Relaxed structures: P6/mmm ScB2(11-20) on I-42m Ag2BaGeS4(100)

6 cells of ScB2(11-20) on 2 of Ag2BaGeS4(100), with [0001] along [010]; the film is strained by −2.0% and −3.5% in the plane and +0.7% along its normal. The learned potential PET-MAD placed the film on the substrate, for up to three pairs of terminations. DFT then relaxed up to 6 Å on each side of the interface, with the rest of the substrate held and the rest of the film rigid, and the same atoms of each slab alone.

The interface (28 Ag, 96 B, 14 Ba, 14 Ge, 56 S and 48 Sc atoms), relaxed in r2SCAN+rVV10:
256
Lattice="6.8125 0 0 0 16.0022 0 0 0 50.4" pbc="T T F"
S 1.235 2.613 7.261
S 5.571 5.387 7.262
S 1.235 10.614 7.261
S 5.571 13.388 7.262
Ge 6.81 4.001 8.452
Ge 6.81 12.002 8.452
Ag 3.254 2.575 8.659
Ag 3.553 5.416 8.66
Ba 0.004 7.997 8.694
Ag 3.254 10.576 8.659
Ag 3.553 13.417 8.66
Ba 0.004 15.998 8.694
S 5.453 2.768 9.788
S 1.356 5.232 9.787
S 5.453 10.769 9.788
S 1.356 13.233 9.787
S 2.095 1.252 10.763
S 4.718 6.751 10.762
S 2.095 9.253 10.763
S 4.718 14.753 10.762
Ge 3.406 0.001 12.034
Ag 6.772 1.869 11.987
Ag 0.035 6.132 11.989
Ge 3.406 8.002 12.034
Ag 6.772 9.87 11.987
Ag 0.035 14.133 11.989
Ba 3.408 4.003 12.078
Ba 3.408 12.004 12.078
S 4.7 1.251 13.332
S 2.113 6.75 13.332
S 4.7 9.252 13.332
S 2.113 14.751 13.332
S 1.293 2.75 14.152
S 5.519 5.252 14.152
S 1.293 10.751 14.152
S 5.519 13.253 14.152
Ba 0 0 15.445
Ag 3.406 2 15.445
Ge 0 4.001 15.445
Ag 3.406 6.001 15.445
Ba 0 8.001 15.445
Ag 3.406 10.001 15.445
Ge 0 12.002 15.445
Ag 3.406 14.002 15.445
S 5.519 2.75 16.739
S 1.293 5.252 16.739
S 5.519 10.751 16.739
S 1.293 13.253 16.739
S 2.113 1.251 17.558
S 4.7 6.75 17.558
S 2.113 9.252 17.558
S 4.7 14.751 17.558
Ge 3.406 0 18.851
Ag 0 2 18.851
Ba 3.406 4.001 18.851
Ag 0 6.001 18.851
Ge 3.406 8.001 18.851
Ag 0 10.001 18.851
Ba 3.406 12.002 18.851
Ag 0 14.002 18.851
S 4.7 1.251 20.145
S 2.113 6.75 20.145
S 4.7 9.252 20.145
S 2.113 14.751 20.145
S 1.293 2.75 20.964
S 5.519 5.252 20.964
S 1.293 10.751 20.964
S 5.519 13.253 20.964
Ba 0 0 22.258
Ag 3.406 2 22.258
Ge 0 4.001 22.258
Ag 3.406 6.001 22.258
Ba 0 8.001 22.258
Ag 3.406 10.001 22.258
Ge 0 12.002 22.258
Ag 3.406 14.002 22.258
S 5.519 2.75 23.551
S 1.293 5.252 23.551
S 5.519 10.751 23.551
S 1.293 13.253 23.551
S 2.113 1.251 24.371
S 4.7 6.75 24.371
S 2.113 9.252 24.371
S 4.7 14.751 24.371
Ag 6.743 1.948 25.646
Ag 0.033 6.285 25.604
Ag 6.777 9.821 25.64
Ag 0.007 14.106 25.61
Ge 3.424 0.024 25.66
Ba 3.439 3.969 25.668
Ge 3.426 8.01 25.676
Ba 3.373 12 25.747
S 2.191 6.612 26.87
S 2.088 14.77 26.929
S 4.658 1.258 27.006
S 4.664 9.277 26.987
S 1.218 2.869 27.66
S 5.492 13.455 27.737
S 1.059 10.949 27.848
S 5.411 5.427 27.922
Ba 0.25 7.986 28.656
Ba 0.169 0.234 28.93
Ag 3.771 14.782 28.934
Ge 0.051 4.128 29.032
Ge 6.447 12.173 29.337
Ag 2.092 10.476 30.017
Ag 4.624 6.149 30.242
S 5.169 2.553 30.31
S 2.197 4.986 30.37
S 5.279 10.045 30.379
S 1.963 13.377 30.368
Ag 3.403 0.83 30.7
Sc 0.228 3.723 31.778
Sc 3.6 3.668 31.921
Sc 3.59 8.968 31.926
Sc 0.16 14.246 31.936
Sc 3.691 14.282 31.945
Sc 0.265 9.049 31.963
B 5.345 0.101 32.135
B 5.363 1.794 32.097
B 1.918 5.612 32.112
B 5.333 10.86 32.129
B 1.937 12.493 32.13
B 1.891 0.203 32.21
B 1.905 1.823 32.18
B 5.38 5.534 32.241
B 5.354 7.144 32.215
B 1.886 7.28 32.221
B 1.956 10.812 32.186
B 5.34 12.518 32.241
Sc 0.214 0.993 33.615
B 1.934 2.833 33.566
B 5.338 2.78 33.554
B 5.322 4.516 33.573
B 1.92 4.58 33.56
B 5.323 8.163 33.591
B 1.933 9.907 33.642
B 5.33 9.896 33.593
B 1.927 13.456 33.593
B 1.925 15.183 33.573
B 5.326 15.208 33.61
Sc 3.633 0.998 33.658
Sc 0.234 6.363 33.668
Sc 3.619 6.359 33.658
B 1.921 8.154 33.662
Sc 0.232 11.672 33.67
Sc 3.629 11.677 33.67
B 5.345 13.447 33.656
B 1.917 0.123 35.195
B 5.33 0.116 35.205
B 1.918 1.902 35.184
B 5.337 1.896 35.178
Sc 0.223 3.678 35.16
Sc 3.624 3.678 35.173
B 1.924 5.458 35.192
B 5.328 5.453 35.199
B 1.926 7.247 35.232
B 5.331 7.233 35.205
Sc 0.223 9.016 35.208
Sc 3.629 9.015 35.203
B 1.927 10.795 35.22
B 5.331 10.789 35.207
B 1.928 12.573 35.205
B 5.338 12.567 35.236
Sc 0.221 14.347 35.191
Sc 3.634 14.345 35.192
Sc 0.22 1.012 36.76
Sc 3.628 1.012 36.759
B 1.922 2.794 36.769
B 5.336 2.797 36.764
B 1.924 4.559 36.768
B 5.332 4.558 36.769
Sc 0.225 6.344 36.767
Sc 3.626 6.342 36.767
B 1.927 8.129 36.799
B 5.332 8.124 36.781
B 1.925 9.898 36.792
B 5.332 9.894 36.779
Sc 0.223 11.68 36.774
Sc 3.63 11.681 36.774
B 1.926 13.467 36.778
B 5.334 13.461 36.796
B 1.923 15.233 36.775
B 5.331 15.23 36.785
B 1.926 0.124 38.355
B 5.332 0.124 38.355
B 1.925 1.898 38.356
B 5.331 1.898 38.356
Sc 0.222 3.678 38.355
Sc 3.629 3.678 38.355
B 1.926 5.459 38.355
B 5.332 5.459 38.355
B 1.925 7.232 38.356
B 5.331 7.232 38.356
Sc 0.222 9.012 38.355
Sc 3.629 9.012 38.355
B 1.926 10.793 38.355
B 5.332 10.793 38.355
B 1.925 12.567 38.356
B 5.331 12.567 38.356
Sc 0.222 14.347 38.355
Sc 3.629 14.347 38.355
Sc 0.223 1.012 39.94
Sc 3.63 1.012 39.94
B 1.926 2.788 39.914
B 5.332 2.788 39.914
B 1.925 4.569 39.914
B 5.331 4.569 39.914
Sc 0.223 6.346 39.94
Sc 3.63 6.346 39.94
B 1.926 8.122 39.914
B 5.332 8.122 39.914
B 1.925 9.903 39.914
B 5.331 9.903 39.914
Sc 0.223 11.681 39.94
Sc 3.63 11.681 39.94
B 1.926 13.456 39.914
B 5.332 13.456 39.914
B 1.925 15.237 39.914
B 5.331 15.237 39.914
Sc 0.224 3.679 41.448
Sc 3.63 3.679 41.448
Sc 0.224 9.013 41.448
Sc 3.63 9.013 41.448
Sc 0.224 14.348 41.448
Sc 3.63 14.348 41.448
B 1.925 0.141 41.525
B 5.331 0.141 41.525
B 1.926 1.878 41.525
B 5.332 1.878 41.525
B 1.925 5.476 41.525
B 5.331 5.476 41.525
B 1.926 7.212 41.525
B 5.332 7.212 41.525
B 1.925 10.81 41.525
B 5.331 10.81 41.525
B 1.926 12.546 41.525
B 5.332 12.546 41.525
B 1.927 2.869 42.928
B 5.334 2.869 42.928
B 1.926 4.486 42.929
B 5.333 4.486 42.929
B 1.927 8.203 42.928
B 5.334 8.203 42.928
B 1.926 9.82 42.929
B 5.333 9.82 42.929
B 1.927 13.537 42.928
B 5.334 13.537 42.928
B 1.926 15.154 42.929
B 5.333 15.154 42.929
Sc 0.226 1.011 43.19
Sc 3.632 1.011 43.19
Sc 0.226 6.345 43.19
Sc 3.632 6.345 43.19
Sc 0.226 11.679 43.19
Sc 3.632 11.679 43.19

The strained slab of P6/mmm ScB2(11-20) alone (96 B and 48 Sc atoms), relaxed in r2SCAN+rVV10:
144
Lattice="6.8125 0 0 0 16.0022 0 0 0 25.6" pbc="T T F"
Sc 0.219 3.68 7.115
Sc 3.626 3.681 7.115
Sc 0.219 9.015 7.115
Sc 3.625 9.015 7.115
Sc 0.219 14.349 7.115
Sc 3.626 14.349 7.115
B 1.922 0.199 7.411
B 5.329 0.199 7.411
B 1.922 1.827 7.411
B 5.329 1.828 7.411
B 1.922 5.533 7.411
B 5.329 5.533 7.411
B 1.922 7.162 7.411
B 5.329 7.162 7.411
B 1.922 10.867 7.411
B 5.329 10.867 7.411
B 1.922 12.496 7.411
B 5.329 12.496 7.411
B 1.922 2.812 8.822
B 5.329 2.812 8.822
B 1.922 4.548 8.822
B 5.329 4.548 8.822
B 1.922 8.146 8.822
B 5.329 8.147 8.822
B 1.922 9.883 8.822
B 5.329 9.883 8.822
B 1.922 13.481 8.822
B 5.329 13.48 8.822
B 1.922 15.217 8.822
B 5.329 15.216 8.822
Sc 0.219 1.013 8.885
Sc 3.625 1.013 8.885
Sc 0.219 6.348 8.885
Sc 3.625 6.348 8.885
Sc 0.219 11.681 8.885
Sc 3.625 11.682 8.885
B 1.922 0.123 10.438
B 5.329 0.123 10.437
B 1.922 1.904 10.437
B 5.329 1.904 10.437
Sc 0.219 3.68 10.403
Sc 3.625 3.68 10.403
B 1.922 5.457 10.437
B 5.329 5.457 10.438
B 1.922 7.238 10.437
B 5.329 7.238 10.437
Sc 0.219 9.014 10.403
Sc 3.625 9.014 10.403
B 1.922 10.791 10.438
B 5.329 10.791 10.438
B 1.922 12.572 10.437
B 5.329 12.572 10.437
Sc 0.219 14.348 10.403
Sc 3.625 14.348 10.403
Sc 0.219 1.013 11.996
Sc 3.625 1.013 11.996
B 1.922 2.799 12.009
B 5.329 2.799 12.009
B 1.922 4.562 12.009
B 5.329 4.562 12.009
Sc 0.219 6.348 11.996
Sc 3.625 6.348 11.996
B 1.922 8.133 12.009
B 5.328 8.133 12.009
B 1.922 9.896 12.009
B 5.329 9.896 12.009
Sc 0.219 11.682 11.996
Sc 3.625 11.682 11.996
B 1.922 13.467 12.009
B 5.329 13.467 12.009
B 1.922 15.23 12.009
B 5.329 15.23 12.009
B 1.922 0.126 13.584
B 5.329 0.126 13.584
B 1.922 1.9 13.585
B 5.328 1.9 13.585
Sc 0.219 3.68 13.585
Sc 3.625 3.68 13.585
B 1.922 5.46 13.584
B 5.329 5.46 13.584
B 1.922 7.234 13.585
B 5.328 7.234 13.585
Sc 0.219 9.014 13.585
Sc 3.625 9.014 13.585
B 1.922 10.794 13.584
B 5.329 10.794 13.584
B 1.922 12.568 13.585
B 5.328 12.568 13.585
Sc 0.219 14.348 13.585
Sc 3.625 14.348 13.585
B 1.923 2.79 15.143
B 5.329 2.79 15.143
B 1.922 4.57 15.143
B 5.328 4.57 15.143
B 1.923 8.124 15.143
B 5.329 8.124 15.143
B 1.922 9.904 15.143
B 5.328 9.904 15.143
B 1.923 13.458 15.143
B 5.329 13.458 15.143
B 1.922 15.239 15.143
B 5.328 15.239 15.143
Sc 0.22 1.014 15.169
Sc 3.626 1.014 15.169
Sc 0.22 6.348 15.169
Sc 3.626 6.348 15.169
Sc 0.22 11.682 15.169
Sc 3.626 11.682 15.169
Sc 0.22 3.681 16.677
Sc 3.627 3.681 16.677
Sc 0.22 9.015 16.677
Sc 3.627 9.015 16.677
Sc 0.22 14.349 16.677
Sc 3.627 14.349 16.677
B 1.921 0.143 16.754
B 5.327 0.143 16.754
B 1.923 1.88 16.755
B 5.329 1.88 16.755
B 1.921 5.477 16.754
B 5.327 5.477 16.754
B 1.923 7.214 16.755
B 5.329 7.214 16.755
B 1.921 10.812 16.754
B 5.327 10.812 16.754
B 1.923 12.548 16.755
B 5.329 12.548 16.755
B 1.924 2.871 18.157
B 5.33 2.871 18.157
B 1.923 4.487 18.159
B 5.329 4.487 18.159
B 1.924 8.205 18.157
B 5.33 8.205 18.157
B 1.923 9.822 18.159
B 5.329 9.822 18.159
B 1.924 13.539 18.157
B 5.33 13.539 18.157
B 1.923 15.156 18.159
B 5.329 15.156 18.159
Sc 0.223 1.012 18.419
Sc 3.629 1.012 18.419
Sc 0.223 6.346 18.419
Sc 3.629 6.346 18.419
Sc 0.223 11.681 18.419
Sc 3.629 11.681 18.419
